Relaxed crystal structures

BaTe (Fm-3m), relaxed in r2SCAN+rVV10:
{"group": "Fm-3m", "cell": {"a": 7.016}, "sites": [["Ba", "4a", 0, 0, 0], ["Te", "4b", 0.5, 0.5, 0.5]]}

BaCdTe2 (Pnma), relaxed in r2SCAN+rVV10:
{"group": "Pnma", "cell": {"a": 8.207, "b": 4.614, "c": 15.533}, "sites": [["Ba", "4c", 0.1511, 0.75, 0.3569], ["Cd", "4c", 0.672, 0.25, 0.3847], ["Te", "4c", 0.4225, 0.25, 0.2644], ["Te", "4c", 0.7698, 0.75, 0.4728]]}

BaCdAsI (P-3m1), relaxed in r2SCAN+rVV10:
{"group": "P-3m1", "cell": {"a": 4.622, "c": 15.082}, "sites": [["Ba", "2c", 0, 0, 0.2517], ["Cd", "2d", "1/3", "2/3", 0.0659], ["As", "2d", "1/3", "2/3", 0.8809], ["I", "2d", "1/3", "2/3", 0.3894]]}

BaCdTe2 (P21/c), relaxed in r2SCAN+rVV10:
{"group": "P2_1/c", "cell": {"a": 8.012, "b": 8.725, "c": 8.66, "beta": 88.01}, "sites": [["Ba", "4e", 0.3414, 0.0467, 0.2648], ["Cd", "4e", 0.0832, 0.7094, 0.0715], ["Te", "4e", 0.0911, 0.3832, 0.197], ["Te", "4e", 0.5845, 0.2382, -0.0021]]}

BaAgTeCl (P4/nmm), relaxed in r2SCAN+rVV10:
{"group": "P4/nmm", "origin": 2, "cell": {"a": 4.783, "c": 10.005}, "sites": [["Ba", "2c", 0.25, 0.25, 0.1925], ["Ag", "2b", 0.75, 0.25, 0.5], ["Te", "2c", 0.25, 0.25, 0.6659], ["Cl", "2a", 0.75, 0.25, 0]]}

BaMgBiCl (P4/nmm), relaxed in r2SCAN+rVV10:
{"group": "P4/nmm", "origin": 2, "cell": {"a": 4.843, "c": 10.589}, "sites": [["Ba", "2c", 0.25, 0.25, 0.1791], ["Mg", "2b", 0.75, 0.25, 0.5], ["Bi", "2c", 0.25, 0.25, 0.6645], ["Cl", "2a", 0.75, 0.25, 0]]}

BaAuTeCl (P4/nmm), relaxed in r2SCAN+rVV10:
{"group": "P4/nmm", "origin": 2, "cell": {"a": 4.832, "c": 9.548}, "sites": [["Ba", "2c", 0.25, 0.25, 0.2006], ["Au", "2b", 0.75, 0.25, 0.5], ["Te", "2c", 0.25, 0.25, 0.6644], ["Cl", "2a", 0.75, 0.25, 0]]}

BaCdSbCl (P4/nmm), relaxed in r2SCAN:
{"group": "P4/nmm", "origin": 2, "cell": {"a": 4.807, "c": 10.598}, "sites": [["Ba", "2c", 0.25, 0.25, 0.1824], ["Cd", "2b", 0.75, 0.25, 0.5], ["Sb", "2c", 0.25, 0.25, 0.666], ["Cl", "2a", 0.75, 0.25, 0]]}

BaCdTe2 (P63mc), relaxed in r2SCAN:
{"group": "P6_3mc", "cell": {"a": 4.839, "c": 15.968}, "sites": [["Ba", "2b", "1/3", "2/3", 0.8755], ["Cd", "2a", 0, 0, 0.159], ["Te", "2a", 0, 0, -0.0114], ["Te", "2b", "1/3", "2/3", 0.2282]]}

Ba2GaAs2I (P-4m2), relaxed in r2SCAN:
{"group": "P-4m2", "cell": {"a": 4.289, "c": 11.089}, "sites": [["Ba", "2g", 0, 0.5, 0.754], ["Ga", "1a", 0, 0, 0], ["As", "2g", 0, 0.5, 0.1304], ["I", "1d", 0, 0, 0.5]]}

Ba2HgCdTe4 (P21/m), relaxed in r2SCAN+rVV10:
{"group": "P2_1/m", "cell": {"a": 8.203, "b": 4.586, "c": 15.544, "beta": 92.02}, "sites": [["Ba", "2e", 0.1572, 0.75, 0.3555], ["Ba", "2e", 0.6458, 0.75, 0.15], ["Hg", "2e", 0.6313, 0.25, 0.3973], ["Cd", "2e", 0.0847, 0.25, 0.088], ["Te", "2e", 0.4138, 0.25, 0.2608], ["Te", "2e", 0.9212, 0.25, 0.2386], ["Te", "2e", 0.7788, 0.75, 0.4707], ["Te", "2e", 0.2508, 0.75, 0.0253]]}

BaAgTeBr (P4/nmm), relaxed in r2SCAN+rVV10:
{"group": "P4/nmm", "origin": 2, "cell": {"a": 4.931, "c": 9.925}, "sites": [["Ba", "2c", 0.25, 0.25, 0.2073], ["Ag", "2b", 0.75, 0.25, 0.5], ["Te", "2c", 0.25, 0.25, 0.6583], ["Br", "2a", 0.75, 0.25, 0]]}
